Relaxed surfaces of Al3Ta (Pm-3m)

Miller indices refer to the conventional cell with roughly a = 4.0 Å. A slab's termination, or an adsorbate's site, needn't be the most stable one. Unless it was free, the lattice is the bulk crystal's, which may come from another functional.

A (111) slab (12 Al and 4 Ta atoms), relaxed in RPBE:
16
Lattice="5.6928 0 0 2.8464 4.9301 0 0 0 21.8723" pbc="T T F"
Al 1.433 0.827 7.277
Al 4.26 0.827 7.277
Al 2.846 3.275 7.277
Ta 5.693 3.287 7.634
Ta 2.846 1.643 9.832
Al 5.693 1.631 9.752
Al 4.259 4.114 9.752
Al 7.126 4.114 9.752
Ta 0 0 12.04
Al 2.846 0.012 12.12
Al 1.434 2.459 12.12
Al 4.259 2.459 12.12
Ta 5.693 3.287 14.238
Al 1.413 0.816 14.595
Al 4.279 0.816 14.595
Al 2.846 3.298 14.595

A (111) slab with O added as an adsorbate (36 Al, 1 O and 12 Ta atoms), relaxed in RPBE with the first 24 atoms held:
49
Lattice="8.5392 4.9301 0 0 9.8603 0 0 0 21.8723" pbc="T T F"
Al 1.433 0.827 6.027
Al 2.846 3.275 6.027
Al 1.413 5.757 6.027
Al 4.279 5.757 6.027
Al 7.106 5.757 6.027
Al 0 8.206 6.027
Al 5.693 8.206 6.027
Al 4.26 10.688 6.027
Al 7.126 10.688 6.027
Ta 0 3.287 6.384
Ta 5.693 3.287 6.384
Ta 2.846 8.217 6.384
Al 0 1.631 8.502
Al 1.434 4.114 8.502
Al 4.259 4.114 8.502
Al 7.126 4.114 8.502
Al 2.846 6.562 8.502
Al 1.413 9.045 8.502
Al 4.28 9.045 8.502
Al 7.106 9.045 8.502
Al 5.693 11.492 8.502
Ta 2.846 1.643 8.582
Ta 0 6.574 8.582
Ta 5.693 6.574 8.582
Ta 0.014 0.02 10.816
Ta 2.846 4.913 10.776
Al 2.846 9.841 10.843
Ta 5.679 9.88 10.816
Al 1.448 2.455 10.876
Al 4.245 2.455 10.876
Al 5.702 4.943 10.86
Al 1.409 7.383 10.87
Al 4.284 7.383 10.87
Al 7.106 7.401 10.874
Al 8.53 9.873 10.86
Al 7.126 12.331 10.874
Ta 0.02 3.308 12.987
Ta 5.673 3.308 12.987
Ta 2.846 8.194 13.013
Al 2.846 3.374 13.321
Al 7.114 5.747 13.349
Al 1.433 5.767 13.309
Al 4.26 5.767 13.309
Al 5.725 8.22 13.319
Al 7.118 10.677 13.349
Al 8.507 13.15 13.319
Al 1.321 0.895 13.38
Al 4.372 10.755 13.38
O 2.846 10.049 14.129

A (111) slab with O added as an adsorbate (36 Al, 1 O and 12 Ta atoms), relaxed in RPBE with the first 24 atoms held:
49
Lattice="8.5392 4.9301 0 0 9.8603 0 0 0 21.8723" pbc="T T F"
Al 1.433 0.827 6.027
Al 2.846 3.275 6.027
Al 1.413 5.757 6.027
Al 4.279 5.757 6.027
Al 7.106 5.757 6.027
Al 0 8.206 6.027
Al 5.693 8.206 6.027
Al 4.26 10.688 6.027
Al 7.126 10.688 6.027
Ta 0 3.287 6.384
Ta 5.693 3.287 6.384
Ta 2.846 8.217 6.384
Al 0 1.631 8.502
Al 1.434 4.114 8.502
Al 4.259 4.114 8.502
Al 7.126 4.114 8.502
Al 2.846 6.562 8.502
Al 1.413 9.045 8.502
Al 4.28 9.045 8.502
Al 7.106 9.045 8.502
Al 5.693 11.492 8.502
Ta 2.846 1.643 8.582
Ta 0 6.574 8.582
Ta 5.693 6.574 8.582
Ta 2.862 4.946 10.798
Ta 8.529 4.936 10.784
Ta 5.687 9.838 10.798
Al 1.434 2.466 10.857
Al 0.01 4.941 10.869
Al 5.694 4.935 10.855
Al 1.41 7.403 10.925
Al 4.304 7.376 10.857
Al 7.113 7.392 10.855
Al 2.833 9.867 10.925
Al 4.265 12.311 10.869
Al 7.121 12.315 10.857
Ta 0.002 3.268 12.986
Ta 5.71 13.155 12.986
Ta 2.898 8.187 13.081
Al 1.404 0.856 13.33
Al 2.865 3.274 13.345
Al 1.44 5.693 13.306
Al 4.272 5.731 13.346
Al 7.099 5.762 13.294
Al 5.712 8.226 13.346
Al 4.329 10.697 13.306
Al 7.137 10.673 13.345
Al 8.5 13.146 13.33
O 1.356 9.078 14.233
